Relaxed structures from a DFT study of interstitial H near the interface of amorphous SiO2 on amorphous InGaZnO4 (model 2)

They can include metastable forms and reference structures, such as a clean host or a free molecule. Learned potentials proposed many of the starting structures, and made any amorphous part.

A periodic cell (Ga20HIn20O150Si35Zn20, charge +1), relaxed in r2SCAN:
246
Lattice="11 0 0 0 11 0 0 0 26.7144" pbc="T T T"
In 8.241 5.666 0.007
In 10.959 9.014 0.115
O 6.86 1.385 0.15
O 3.53 9.06 0.152
Zn 8.84 1.077 0.307
O 7.086 3.893 0.56
O 6.666 6.871 0.731
O 6.827 9.457 0.879
Zn 5.808 0.062 0.96
Zn 10.515 3.937 0.979
O 9.727 10.558 1.016
Ga 2.526 10.521 1.119
Zn 2.661 7.569 1.252
O 9.722 7.865 1.398
O 9.493 2.398 1.627
O 3.951 6.238 1.693
O 4.188 0.033 1.838
Zn 2.268 2.566 1.798
O 1.436 9.179 1.82
O 9.079 5.26 1.986
O 1.582 0.85 2.132
O 0.996 4.107 2.183
In 8.454 9.255 2.328
Zn 10.701 6.643 2.429
Zn 10.54 0.767 2.451
In 7.854 3.375 2.592
In 5.71 6.652 2.603
O 3.505 3.329 2.985
O 1.506 6.857 2.959
In 2.842 5.261 3.213
O 6.572 1.974 3.395
O 7.476 7.599 3.455
Ga 4.564 10.248 3.503
O 8.915 10.877 3.544
O 6.746 5.041 3.623
Ga 1.634 8.607 3.656
O 3.534 8.742 3.718
Ga 8.486 5.924 3.807
O 6.374 10.16 3.754
Zn 4.785 2.387 4.035
In 0.118 3.652 4.031
O 0.142 1.643 4.226
Zn 1.904 0.833 4.302
O 9.114 4.022 4.357
O 4.441 6.252 4.421
O 10.08 6.633 4.402
O 3.851 0.615 4.518
Ga 7.335 0.66 4.487
O 0.909 10.028 4.623
Zn 6.887 8.646 5.133
Zn 10.063 0.088 5.164
O 1.584 4.703 5.158
Ga 5.728 5.137 5.335
Ga 3.707 7.711 5.466
O 4.569 3.638 5.615
O 1.779 7.793 5.557
O 8.633 1.355 5.683
O 5.027 9.006 5.963
O 6.632 6.733 6.121
O 8.341 9.552 6.058
O 6.185 0.949 6.234
Ga 2.786 3.633 6.186
In 0.23 6.369 6.177
O 2.319 1.83 6.253
In 9.007 3.263 6.444
O 7.031 4.227 6.406
In 4.319 0.051 6.532
Ga 1.084 9.494 6.476
O 10.977 10.98 6.933
O 3.964 6.658 7.025
O 9.53 5.323 7.075
Zn 7.873 0.414 7.326
Zn 6.134 2.692 7.272
Ga 7.728 5.809 7.32
O 2.688 9.889 7.266
Ga 0.872 1.498 7.415
O 10.89 3.051 7.401
O 10.859 8.32 7.437
Zn 5.55 7.734 7.501
Ga 9.035 8.844 7.573
O 2.789 4.119 7.944
O 8.023 2.29 8.147
O 1.054 6.096 8.207
Ga 2.962 5.973 8.382
O 8.194 7.407 8.35
O 4.416 0.632 8.585
Zn 0.086 4.46 8.749
O 8.36 10.132 8.769
Zn 3.336 2.492 8.881
O 5.392 3.073 9.005
O 5.406 8.756 9.038
O 1.656 1.434 9.079
O 7.193 5.241 9.057
Ga 0.651 7.823 9.237
In 3.526 9.725 9.183
O 2.565 7.749 9.54
Ga 8.592 2.707 9.827
O 4.183 5.779 9.803
Ga 8.711 6.172 9.813
Ga 5.655 4.655 9.915
O 0.491 9.585 10.016
Zn 9.81 10.571 10.024
O 9.956 1.507 10.141
O 9.488 4.385 10.155
O 10.314 7.08 10.237
In 7.006 8.938 10.31
In 5.282 1.357 10.431
Ga 0.684 1.979 10.518
O 1.027 3.817 10.787
O 3.672 2.627 10.852
O 7.35 2.151 11.107
Ga 3.699 7.087 11.129
O 3.471 10.599 11.061
O 7.868 7.115 11.172
O 6.076 10.628 11.296
O 8.708 9.734 11.512
Ga 2.723 3.914 11.644
O 5.906 4.739 11.744
In 1.548 10.115 11.732
Zn 10.562 4.662 11.923
O 5.301 7.879 11.853
O 0.894 1.104 12.1
O 2.976 5.682 12.215
In 9.646 7.945 12.245
O 2.695 8.263 12.269
In 7.603 0.382 12.452
Zn 6.928 3.393 12.673
O 10.767 6.296 12.844
In 6.682 6.412 12.768
In 4.374 9.647 12.758
Zn 1.456 7.034 13.15
O 0.286 9.074 13.275
O 2.563 3.422 13.412
O 6.177 1.844 13.476
O 8.072 4.734 13.545
O 10.33 3.456 13.604
O 8.157 7.58 13.822
O 2.431 10.488 13.791
O 8.962 0.687 13.863
In 0.942 2.095 13.9
In 3.459 5.073 14.244
O 5.61 10.482 14.163
O 5.263 6.23 14.386
Si 1.122 9.853 14.469
Si 9.171 4.091 14.583
Si 5.609 0.994 14.744
O 0.164 0.073 14.993
O 2.155 6.492 15.054
O 4.15 1.537 15.21
Si 9.522 10.956 15.154
O 8.312 3.014 15.444
Si 8.146 8.097 15.355
O 9.009 9.451 15.361
O 3.998 8.248 15.572
O 1.643 2.482 15.738
Si 5.282 7.262 15.674
O 1.403 8.9 15.733
O 9.855 5.012 15.754
O 6.57 8.195 15.752
O 6.59 1.14 16.037
Si 2.5 7.761 16.019
Si 3.174 2.42 16.125
O 3.889 3.993 16.135
O 9.18 0.757 16.505
Si 7.981 1.835 16.492
O 8.756 7.178 16.516
O 5.093 6.251 16.927
Si 9.393 5.821 17.085
Si 4.676 4.764 17.392
O 2.54 7.507 17.599
O 3.197 1.951 17.66
O 5.958 3.917 17.791
O 7.956 2.376 18.012
O 8.316 5.008 17.98
O 10.571 6.237 18.118
O 0.75 0.823 18.407
Si 7.403 3.795 18.517
O 3.679 4.843 18.635
Si 2.038 1.798 18.767
O 1.428 3.23 19.207
Si 2.58 7.946 19.153
O 9.867 9.816 19.261
O 2.98 9.493 19.386
Si 10.865 0.085 19.56
Si 10.862 6.59 19.678
O 1.143 7.564 19.764
O 2.892 1.113 19.97
O 3.673 7.09 19.962
O 7.288 3.781 20.123
Si 3.82 5.501 20.116
O 9.941 1.16 20.383
O 9.695 7.454 20.419
O 0.122 5.178 20.457
Si 2.571 10.618 20.489
Si 1.28 4.052 20.59
Si 9.304 9.014 20.601
O 0.973 10.533 20.621
O 5.265 5.289 20.733
O 2.658 4.806 20.991
O 7.718 9.081 20.984
Si 6.462 4.428 21.356
O 1.02 2.918 21.724
Si 9.429 0.588 21.816
O 9.854 9.982 21.848
O 3.225 10.437 21.926
O 7.815 0.548 21.99
O 7.396 5.428 22.18
O 5.787 3.282 22.277
Si 7.271 10.012 22.266
O 5.683 9.888 22.364
O 10.12 1.515 22.966
Si 4.389 10.59 23.01
Si 0.565 2.284 23.103
O 4.803 1.103 23.379
O 9.619 4.895 23.411
O 8.856 7.332 23.374
Si 8.269 5.813 23.474
Si 5.21 2.636 23.619
O 7.875 9.672 23.742
O 1.497 1.195 23.904
O 3.837 3.342 24.191
O 0.51 3.429 24.235
O 0.902 5.976 24.327
Si 8.892 8.587 24.398
O 3.854 9.877 24.352
Si 10.77 4.832 24.516
H 10.13 1.441 24.845
O 6.344 2.81 24.779
O 7.482 5.554 24.834
O 3.194 7.317 24.857
O 10.314 9.117 24.876
Si 2.017 6.359 25.44
O 5.58 8.324 25.447
Si 3.989 8.643 25.378
Si 1.221 1.156 25.512
O 10.561 1.425 25.722
Si 3.329 3.477 25.72
O 8.166 8.067 25.792
O 10.158 4.832 26.039
O 2.684 4.931 25.971
O 2.173 2.354 26.218
O 1.534 10.777 26.248
Si 6.223 2.843 26.396
Si 6.74 8.216 26.539
O 1.266 7.133 26.643
O 4.604 3.058 26.68

A periodic cell (Ga20HIn20O150Si35Zn20, net moment 1 μB), relaxed in r2SCAN:
246
Lattice="11 0 0 0 11 0 0 0 26.7144" pbc="T T T"
Zn 9.048 1.128 0.145
In 8.408 5.787 0.085
In 0.003 9.033 0.068
O 6.913 1.495 0.235
O 3.537 9.052 0.153
O 7.247 3.985 0.539
Zn 10.717 3.521 0.623
O 6.719 6.914 0.74
O 6.81 9.488 0.898
Zn 5.881 0.16 0.998
O 9.769 10.542 1.003
Ga 2.547 10.522 1.114
Zn 2.671 7.563 1.235
O 9.735 7.809 1.297
O 9.488 2.36 1.701
Zn 2.349 2.558 1.717
O 3.965 6.239 1.685
O 4.22 0.037 1.816
O 1.447 9.174 1.814
O 1.006 4.072 2.025
O 9.095 5.314 2.086
O 1.624 0.855 2.155
In 8.49 9.229 2.271
Zn 10.557 0.754 2.436
Zn 10.711 6.551 2.35
In 7.896 3.412 2.563
In 5.731 6.652 2.585
O 1.493 6.833 2.934
O 3.514 3.32 2.982
In 2.849 5.249 3.19
O 6.602 2.007 3.389
O 7.478 7.632 3.455
Ga 4.564 10.254 3.481
O 8.938 10.822 3.537
O 6.757 5.059 3.635
Ga 1.628 8.589 3.639
O 3.532 8.747 3.712
In 0.085 3.635 3.832
Ga 8.497 5.964 3.825
O 6.368 10.183 3.758
Zn 4.813 2.392 4.023
O 0.155 1.649 4.233
Zn 1.916 0.837 4.255
Ga 7.36 0.664 4.437
O 9.145 4.047 4.387
O 4.444 6.255 4.414
O 10.075 6.712 4.42
O 3.857 0.623 4.5
O 0.918 10.018 4.615
Zn 10.092 0.096 5.142
O 1.554 4.658 5.091
Zn 6.887 8.671 5.113
Ga 5.738 5.138 5.323
Ga 3.718 7.713 5.453
O 1.789 7.781 5.542
O 4.572 3.644 5.601
O 8.635 1.335 5.655
O 5.031 9.011 5.962
Ga 2.773 3.622 6.138
In 0.246 6.344 6.127
O 6.646 6.728 6.125
O 8.309 9.563 6.095
O 6.178 0.96 6.237
O 2.355 1.808 6.274
In 9.03 3.243 6.406
O 7.046 4.222 6.404
In 4.304 0.072 6.515
Ga 1.089 9.485 6.46
O 10.984 10.973 6.927
O 3.97 6.676 7.03
O 9.552 5.307 7.115
Zn 7.861 0.387 7.292
Zn 6.148 2.688 7.261
Ga 7.736 5.793 7.321
O 2.69 9.885 7.262
Ga 0.888 1.487 7.41
O 10.886 3.022 7.406
O 10.868 8.321 7.439
Zn 5.566 7.745 7.488
Ga 9.047 8.837 7.575
O 2.805 4.115 7.9
O 8.041 2.273 8.13
O 1.064 6.097 8.183
Ga 2.968 5.954 8.363
O 8.204 7.399 8.354
O 4.418 0.621 8.586
Zn 10.991 4.508 8.658
O 8.371 10.124 8.783
Zn 3.337 2.502 8.863
O 5.402 3.067 8.996
O 1.662 1.435 9.084
O 7.189 5.243 9.066
O 5.417 8.738 9.05
Ga 0.658 7.817 9.223
In 3.539 9.713 9.171
O 2.57 7.747 9.547
Ga 8.599 2.702 9.807
O 4.163 5.754 9.811
Ga 8.711 6.175 9.814
Ga 5.65 4.647 9.915
O 0.498 9.575 10.028
Zn 9.832 10.577 10.015
O 9.494 4.386 10.145
O 9.959 1.51 10.168
O 10.327 7.069 10.236
In 7.034 8.952 10.294
In 5.28 1.346 10.419
Ga 0.692 1.996 10.517
O 3.688 2.637 10.842
O 1.046 3.813 10.838
O 7.354 2.16 11.097
Ga 3.697 7.085 11.127
O 3.492 10.592 11.056
O 7.88 7.127 11.176
O 6.098 10.629 11.306
O 8.732 9.743 11.52
Ga 2.746 3.916 11.656
O 5.907 4.744 11.747
In 1.567 10.116 11.732
Zn 10.585 4.681 11.907
O 5.302 7.869 11.863
O 0.913 1.103 12.096
O 2.985 5.687 12.236
In 9.663 7.952 12.242
O 2.706 8.268 12.276
In 7.639 0.404 12.434
Zn 6.93 3.396 12.667
In 6.691 6.419 12.767
In 4.4 9.65 12.753
O 10.779 6.305 12.852
Zn 1.469 7.045 13.166
O 0.305 9.071 13.293
O 2.613 3.414 13.428
O 6.195 1.84 13.482
O 8.089 4.744 13.525
O 10.351 3.472 13.605
O 8.997 0.734 13.846
O 8.169 7.589 13.827
O 2.45 10.495 13.793
In 0.963 2.107 13.885
O 5.617 10.477 14.185
In 3.477 5.081 14.258
O 5.29 6.223 14.408
Si 1.144 9.859 14.477
Si 9.184 4.108 14.57
Si 5.626 0.993 14.752
O 0.179 0.076 14.997
O 2.178 6.503 15.077
Si 9.537 10.994 15.142
O 4.17 1.536 15.228
O 8.975 9.507 15.336
O 8.307 3.041 15.428
Si 8.175 8.117 15.355
O 4.034 8.241 15.607
O 1.652 2.476 15.732
O 9.863 5.026 15.747
Si 5.308 7.242 15.705
O 1.441 8.916 15.748
O 6.609 8.156 15.801
O 6.612 1.155 16.045
Si 2.529 7.77 16.047
Si 3.179 2.417 16.132
O 3.894 3.989 16.15
O 9.205 0.802 16.493
Si 7.997 1.869 16.491
O 8.876 7.245 16.504
O 5.103 6.229 16.954
Si 9.408 5.843 17.076
Si 4.662 4.75 17.424
O 2.56 7.521 17.628
O 3.189 1.957 17.668
O 5.928 3.898 17.862
O 8.246 5.077 17.904
O 7.985 2.432 18.003
O 10.569 6.175 18.155
O 0.767 0.787 18.404
Si 7.412 3.842 18.519
O 3.641 4.837 18.646
Si 2.038 1.777 18.782
Si 2.588 7.923 19.196
O 1.413 3.191 19.253
O 9.884 9.783 19.255
O 3.006 9.459 19.459
Si 10.874 0.059 19.561
Si 10.865 6.551 19.712
O 1.14 7.535 19.778
O 2.91 1.087 19.966
O 3.662 7.046 20.008
O 7.381 3.876 20.129
Si 3.807 5.454 20.145
O 9.946 1.143 20.354
O 9.696 7.432 20.432
O 0.134 5.149 20.502
Si 2.576 10.611 20.527
Si 9.305 8.997 20.602
O 0.978 10.514 20.628
Si 1.27 3.994 20.653
O 5.266 5.234 20.724
O 2.663 4.745 21.029
O 7.712 9.067 20.96
Si 6.507 4.454 21.371
Si 9.421 0.597 21.798
O 1.004 2.865 21.779
O 9.841 9.982 21.836
O 7.799 0.554 21.905
O 3.208 10.491 21.98
O 7.353 5.491 22.242
Si 7.257 10.03 22.218
O 5.898 3.255 22.263
O 5.666 9.908 22.314
O 10.073 1.516 22.951
Si 4.413 10.631 23.024
Si 0.493 2.275 23.186
O 4.873 1.13 23.391
O 9.619 4.976 23.401
O 8.836 7.403 23.365
Si 8.268 5.881 23.516
Si 5.321 2.653 23.629
O 7.854 9.729 23.705
O 1.427 1.235 24.027
O 3.97 3.406 24.183
O 0.502 3.502 24.221
O 0.922 6.041 24.272
Si 8.884 8.664 24.382
O 3.909 9.933 24.38
Si 10.782 4.904 24.496
O 6.461 2.825 24.779
O 3.209 7.377 24.794
O 10.32 9.177 24.838
O 7.557 5.644 24.917
H 8.737 0.409 25.37
Si 2.043 6.408 25.381
O 5.59 8.323 25.449
Si 4.009 8.672 25.375
Si 1.263 1.282 25.657
Si 3.472 3.571 25.713
O 8.171 8.184 25.787
O 2.731 4.991 25.903
O 10.24 4.918 26.046
O 10.864 1.865 26.213
O 2.432 2.376 26.253
O 1.571 10.816 26.256
Si 6.354 2.944 26.4
Si 6.747 8.257 26.544
O 1.3 7.176 26.593
O 4.761 3.278 26.683

A periodic cell (Ga20HIn20O150Si35Zn20, net moment 1 μB), relaxed in r2SCAN:
246
Lattice="11 0 0 0 11 0 0 0 26.7144" pbc="T T T"
O 6.911 1.426 0.137
In 8.297 5.781 0.058
O 3.501 9.034 0.142
In 10.963 8.999 0.078
Zn 8.871 1.071 0.301
O 7.173 3.941 0.529
O 6.662 6.938 0.729
O 6.819 9.523 0.878
Zn 10.502 3.946 1.021
O 9.747 10.539 0.987
Zn 5.864 0.179 1.067
Ga 2.528 10.497 1.114
Zn 2.637 7.543 1.249
O 9.69 7.807 1.308
O 9.479 2.394 1.652
O 3.942 6.23 1.688
O 4.192 0.014 1.829
Zn 2.281 2.55 1.819
O 1.415 9.161 1.804
O 9.102 5.268 2.012
O 1.585 0.834 2.111
O 1.014 4.084 2.186
In 8.462 9.234 2.299
Zn 10.544 0.765 2.44
Zn 10.675 6.657 2.445
In 7.846 3.382 2.591
In 5.697 6.667 2.602
O 3.556 3.332 2.945
O 1.49 6.847 2.951
In 2.84 5.247 3.215
O 6.563 1.932 3.328
O 7.48 7.601 3.446
Ga 4.557 10.231 3.5
O 8.922 10.853 3.521
O 6.736 5.04 3.615
Ga 1.628 8.596 3.653
O 3.528 8.727 3.702
O 6.368 10.152 3.745
Ga 8.478 5.925 3.835
Zn 4.792 2.374 4.026
In 0.121 3.647 4.047
O 0.148 1.63 4.217
Zn 1.902 0.818 4.298
O 9.106 4.036 4.367
O 4.438 6.248 4.426
O 10.06 6.678 4.418
O 3.845 0.608 4.503
Ga 7.336 0.648 4.459
O 0.905 10.02 4.618
Zn 6.889 8.644 5.125
Zn 10.065 0.084 5.152
O 1.615 4.7 5.154
Ga 5.73 5.133 5.331
Ga 3.707 7.703 5.47
O 4.587 3.617 5.611
O 1.785 7.795 5.554
O 8.625 1.348 5.653
O 5.022 9.007 5.956
O 6.643 6.732 6.119
O 8.327 9.561 6.068
O 6.176 0.952 6.219
Ga 2.802 3.619 6.184
In 0.241 6.364 6.166
O 2.337 1.812 6.266
In 9.002 3.251 6.433
O 7.032 4.229 6.413
In 4.304 0.062 6.527
Ga 1.082 9.489 6.475
O 10.974 10.977 6.93
O 3.97 6.661 7.038
O 9.538 5.313 7.119
Zn 7.858 0.401 7.302
Zn 6.123 2.689 7.266
Ga 7.726 5.804 7.33
O 2.683 9.889 7.271
Ga 0.878 1.489 7.418
O 10.889 3.037 7.384
O 10.862 8.318 7.444
Zn 5.556 7.743 7.498
Ga 9.04 8.843 7.571
O 2.812 4.109 7.94
O 8.024 2.277 8.138
O 1.063 6.096 8.214
Ga 2.967 5.955 8.385
O 8.191 7.412 8.36
O 4.417 0.629 8.588
Zn 0.005 4.495 8.681
O 8.366 10.134 8.771
Zn 3.337 2.487 8.889
O 5.403 3.064 9.013
O 5.412 8.755 9.046
O 1.652 1.433 9.089
O 7.186 5.247 9.073
Ga 0.659 7.818 9.24
In 3.529 9.721 9.182
O 2.573 7.749 9.557
Ga 8.591 2.708 9.816
O 4.172 5.763 9.821
Ga 8.709 6.178 9.819
Ga 5.65 4.647 9.925
O 0.505 9.582 10.024
Zn 9.833 10.574 10.004
O 9.952 1.51 10.156
O 9.489 4.388 10.152
O 10.319 7.079 10.247
In 7.03 8.951 10.294
In 5.28 1.342 10.434
Ga 0.681 1.994 10.523
O 1.035 3.813 10.835
O 3.683 2.63 10.861
O 7.355 2.16 11.109
Ga 3.694 7.091 11.133
O 3.488 10.605 11.065
O 7.874 7.126 11.182
O 6.097 10.622 11.32
O 8.736 9.745 11.512
Ga 2.735 3.916 11.656
In 1.562 10.121 11.738
O 5.896 4.741 11.761
Zn 10.576 4.68 11.913
O 5.297 7.869 11.867
O 0.892 1.103 12.103
O 2.97 5.691 12.231
In 9.655 7.953 12.247
O 2.701 8.274 12.285
In 7.652 0.405 12.426
Zn 6.916 3.391 12.678
In 6.683 6.419 12.769
In 4.4 9.654 12.751
O 10.767 6.302 12.862
Zn 1.458 7.046 13.157
O 0.295 9.076 13.298
O 2.598 3.42 13.432
O 6.196 1.827 13.486
O 8.071 4.736 13.545
O 10.336 3.461 13.608
O 8.158 7.591 13.832
O 2.437 10.505 13.802
O 8.978 0.716 13.872
In 0.957 2.106 13.891
In 3.472 5.09 14.246
O 5.592 10.467 14.206
O 5.28 6.235 14.412
Si 1.134 9.863 14.481
Si 9.174 4.096 14.576
Si 5.618 0.986 14.755
O 0.172 0.077 15.012
O 2.166 6.502 15.071
O 4.165 1.548 15.226
Si 9.531 10.978 15.16
O 8.308 3.029 15.447
Si 8.159 8.112 15.361
O 8.992 9.482 15.364
O 4.017 8.247 15.615
O 1.645 2.482 15.74
O 9.859 5.017 15.748
Si 5.297 7.258 15.703
O 6.592 8.18 15.797
O 1.425 8.916 15.752
Si 2.512 7.767 16.038
O 6.6 1.144 16.052
Si 3.176 2.429 16.126
O 3.891 4.001 16.144
O 9.192 0.78 16.514
Si 7.986 1.85 16.497
O 8.819 7.214 16.514
O 5.104 6.245 16.957
Si 9.401 5.83 17.073
Si 4.664 4.762 17.411
O 2.535 7.505 17.62
O 3.19 1.971 17.667
O 5.934 3.91 17.843
O 8.281 5.045 17.941
O 7.964 2.404 18.014
O 10.578 6.197 18.126
O 0.757 0.796 18.382
Si 7.406 3.821 18.517
O 3.645 4.844 18.637
Si 2.026 1.788 18.763
O 1.395 3.2 19.239
Si 2.571 7.933 19.176
O 9.866 9.781 19.224
O 2.98 9.475 19.419
Si 10.856 0.06 19.526
Si 10.854 6.57 19.683
O 1.127 7.553 19.778
O 2.884 1.102 19.961
O 3.654 7.069 19.993
O 7.343 3.838 20.128
Si 3.803 5.478 20.126
O 9.918 1.139 20.317
O 9.67 7.431 20.4
O 0.115 5.168 20.477
Si 2.555 10.617 20.498
Si 1.262 4.03 20.619
Si 9.277 8.993 20.566
O 0.956 10.526 20.607
O 5.254 5.255 20.721
O 7.687 9.059 20.944
O 2.649 4.776 21.005
Si 6.473 4.434 21.357
Si 9.389 0.578 21.751
O 0.994 2.929 21.778
O 9.819 9.972 21.8
O 7.77 0.541 21.879
O 3.2 10.473 21.943
O 5.83 3.244 22.241
O 7.345 5.452 22.224
Si 7.241 10.014 22.213
O 5.652 9.873 22.331
O 10.064 1.485 22.902
Si 4.385 10.596 23.012
Si 0.477 2.243 23.116
O 8.791 7.399 23.346
O 4.843 1.096 23.391
O 9.61 4.991 23.399
Si 8.24 5.874 23.494
Si 5.271 2.63 23.607
O 7.861 9.739 23.696
O 1.451 1.209 23.926
O 3.913 3.364 24.172
O 0.344 3.388 24.259
O 0.948 5.926 24.291
O 3.835 9.888 24.347
Si 8.865 8.652 24.373
Si 10.745 4.87 24.513
O 6.422 2.826 24.745
O 3.209 7.318 24.819
O 10.31 9.129 24.836
O 7.511 5.619 24.882
H 10.522 2.42 25.45
Si 2.048 6.345 25.412
O 5.571 8.363 25.435
Si 3.978 8.65 25.37
Si 1.289 1.174 25.55
Si 3.422 3.494 25.709
O 8.14 8.165 25.772
O 2.73 4.93 25.942
O 10.717 1.614 25.96
O 10.169 4.855 26.046
O 2.315 2.335 26.187
O 1.543 10.76 26.227
Si 6.313 2.893 26.368
Si 6.722 8.286 26.539
O 1.273 7.119 26.596
O 4.704 3.124 26.66

A periodic cell (Ga20HIn20O150Si35Zn20, charge -1), relaxed in r2SCAN:
246
Lattice="11 0 0 0 11 0 0 0 26.7144" pbc="T T T"
In 10.916 8.906 0.061
O 6.933 1.459 0.174
Zn 0.392 3.516 0.208
In 8.519 5.789 0.165
O 3.45 9.129 0.155
Zn 8.977 1.259 0.377
O 7.406 3.907 0.509
O 6.709 6.838 0.762
Zn 5.807 0.161 0.919
O 6.627 9.416 0.962
O 9.638 10.486 0.97
Ga 2.404 10.553 1.05
Zn 2.634 7.567 1.256
O 9.638 7.696 1.264
Zn 2.494 2.529 1.704
O 3.891 6.222 1.737
O 4.134 0.106 1.756
O 1.373 9.179 1.831
O 9.537 2.341 2.009
O 1.045 4.158 1.996
O 1.552 0.879 2.123
O 9.072 5.291 2.187
In 8.4 9.191 2.246
Zn 10.663 6.539 2.434
Zn 10.542 0.606 2.451
In 7.841 3.431 2.598
In 5.672 6.624 2.606
O 1.442 6.86 2.968
O 3.472 3.284 3.114
In 2.73 5.208 3.222
O 6.573 1.984 3.381
Ga 4.521 10.28 3.402
In 10.841 3.463 3.485
O 7.417 7.62 3.468
Ga 1.617 8.61 3.645
O 8.931 10.732 3.564
O 6.709 5.044 3.661
O 3.526 8.755 3.69
O 6.322 10.187 3.742
Ga 8.452 5.964 3.897
Zn 4.822 2.386 4.096
Zn 1.914 0.874 4.244
O 0.173 1.643 4.325
Ga 7.357 0.639 4.41
O 4.41 6.238 4.439
O 3.83 0.611 4.482
O 9.118 4.08 4.452
O 10.002 6.786 4.472
O 0.916 10.026 4.633
O 1.524 4.651 5.099
Zn 6.84 8.68 5.106
Zn 10.098 0.11 5.153
Ga 5.703 5.135 5.359
Ga 3.703 7.702 5.455
O 8.611 1.323 5.636
O 1.785 7.781 5.557
O 4.57 3.629 5.679
O 5.004 9 5.979
Ga 2.729 3.623 6.13
In 0.271 6.263 6.067
O 6.647 6.716 6.138
O 8.235 9.562 6.132
O 6.145 0.958 6.226
O 2.393 1.789 6.34
In 9.055 3.221 6.408
O 7.05 4.217 6.415
In 4.268 0.074 6.5
Ga 1.072 9.466 6.468
O 3.972 6.664 7.044
O 10.966 10.959 6.952
O 9.564 5.289 7.149
Zn 6.127 2.688 7.242
Zn 7.826 0.367 7.271
Ga 7.742 5.772 7.327
O 2.667 9.886 7.277
Ga 0.894 1.461 7.427
O 10.867 2.978 7.478
Zn 5.565 7.738 7.49
O 10.854 8.316 7.452
Ga 9.038 8.822 7.569
O 2.775 4.098 7.913
O 8.036 2.246 8.125
O 1.068 6.1 8.18
Ga 2.966 5.929 8.363
O 8.202 7.387 8.367
O 4.423 0.604 8.586
Zn 10.988 4.517 8.645
Zn 3.33 2.48 8.849
O 8.367 10.112 8.791
O 5.403 3.056 8.998
O 1.659 1.402 9.114
O 7.195 5.227 9.081
O 5.416 8.711 9.068
Ga 0.657 7.801 9.208
In 3.545 9.701 9.164
O 2.574 7.743 9.56
Ga 8.605 2.695 9.792
O 4.16 5.735 9.82
Ga 8.719 6.162 9.816
Ga 5.652 4.632 9.92
O 0.496 9.555 10.039
Zn 9.844 10.569 9.989
O 9.947 1.498 10.211
O 9.496 4.374 10.162
O 10.34 7.047 10.246
In 7.055 8.95 10.276
In 5.286 1.336 10.405
Ga 0.685 1.993 10.528
O 3.694 2.626 10.842
O 1.048 3.802 10.867
O 7.358 2.163 11.094
Ga 3.699 7.084 11.119
O 3.503 10.583 11.054
O 7.893 7.124 11.179
O 6.112 10.624 11.304
O 8.748 9.738 11.518
Ga 2.756 3.906 11.655
In 1.577 10.118 11.723
O 5.914 4.738 11.758
Zn 10.588 4.678 11.914
O 5.305 7.855 11.868
O 0.92 1.102 12.112
O 2.985 5.684 12.235
In 9.68 7.949 12.231
O 2.715 8.267 12.285
In 7.672 0.411 12.402
Zn 6.947 3.392 12.668
In 4.416 9.645 12.74
In 6.705 6.418 12.761
O 10.784 6.3 12.869
Zn 1.479 7.037 13.155
O 0.311 9.079 13.286
O 2.643 3.409 13.435
O 6.224 1.83 13.485
O 10.374 3.466 13.638
O 8.104 4.732 13.551
O 8.19 7.58 13.832
O 2.46 10.503 13.792
O 8.981 0.702 13.87
In 0.996 2.105 13.898
In 3.5 5.088 14.245
O 5.608 10.468 14.189
O 5.309 6.232 14.405
Si 1.154 9.863 14.466
Si 9.202 4.099 14.596
Si 5.646 0.982 14.747
O 0.192 0.077 14.999
O 2.195 6.498 15.08
O 4.2 1.547 15.234
Si 9.552 10.972 15.155
Si 8.187 8.104 15.359
O 9.029 9.47 15.368
O 8.329 3.028 15.455
O 4.044 8.249 15.593
O 1.687 2.472 15.75
Si 5.326 7.261 15.69
O 1.447 8.913 15.734
O 9.875 5.017 15.784
O 6.616 8.191 15.779
O 6.631 1.128 16.044
Si 2.541 7.775 16.033
Si 3.217 2.43 16.14
O 3.926 4.007 16.142
O 9.22 0.779 16.508
Si 8.01 1.844 16.498
O 8.821 7.205 16.527
O 5.146 6.25 16.945
Si 9.412 5.832 17.112
Si 4.695 4.772 17.411
O 2.578 7.548 17.617
O 3.255 1.993 17.684
O 5.953 3.908 17.851
O 7.976 2.392 18.015
O 8.295 5.032 17.969
O 10.566 6.226 18.182
O 0.852 0.818 18.412
Si 7.42 3.804 18.54
O 3.67 4.884 18.627
Si 2.116 1.807 18.81
Si 2.618 7.968 19.178
O 1.489 3.222 19.278
O 9.961 9.813 19.255
O 3.017 9.509 19.436
Si 10.932 0.104 19.559
Si 10.899 6.597 19.735
O 1.182 7.571 19.777
O 2.987 1.113 19.996
O 3.714 7.11 19.977
O 7.355 3.796 20.149
Si 3.863 5.52 20.116
O 9.973 1.206 20.283
O 0.193 5.188 20.505
O 9.759 7.496 20.482
Si 2.625 10.637 20.547
O 5.344 5.315 20.647
Si 9.361 9.068 20.618
Si 1.346 4.048 20.666
O 1.026 10.588 20.655
O 2.733 4.819 21.02
O 7.768 9.137 20.966
Si 6.473 4.426 21.362
Si 9.417 0.714 21.738
O 1.111 2.93 21.805
O 9.878 10.107 21.817
O 7.798 0.627 21.85
O 3.268 10.434 21.989
O 5.723 3.313 22.236
Si 7.324 10.095 22.24
O 7.346 5.351 22.304
O 5.737 9.923 22.379
O 10.014 1.731 22.831
Si 4.468 10.673 23.032
Si 0.483 2.361 23.175
O 4.867 1.193 23.292
O 8.451 7.456 23.291
O 9.678 5.183 23.378
Si 8.217 5.876 23.549
Si 5.257 2.702 23.643
O 7.987 9.87 23.716
O 1.244 1.206 24.025
O 0.469 3.569 24.218
O 1.026 6.069 24.198
O 3.934 3.396 24.282
Si 8.776 8.604 24.383
Si 10.829 5.018 24.47
O 4.027 10.113 24.47
O 3.053 7.677 24.627
O 6.467 2.837 24.733
O 10.303 8.651 24.811
H 10.242 10.925 24.807
O 7.638 5.602 25.002
Si 0.38 0.67 25.333
Si 2.099 6.553 25.297
Si 3.947 8.79 25.378
O 5.452 8.212 25.511
Si 3.526 3.767 25.821
O 3.049 5.316 25.785
O 8.024 8.284 25.798
O 10.363 4.992 26.038
O 10.651 1.851 26.205
O 1.284 10.645 26.22
Si 6.422 2.955 26.361
O 2.346 2.905 26.513
O 1.326 7.19 26.567
Si 6.632 8.193 26.586
O 4.876 3.381 26.706
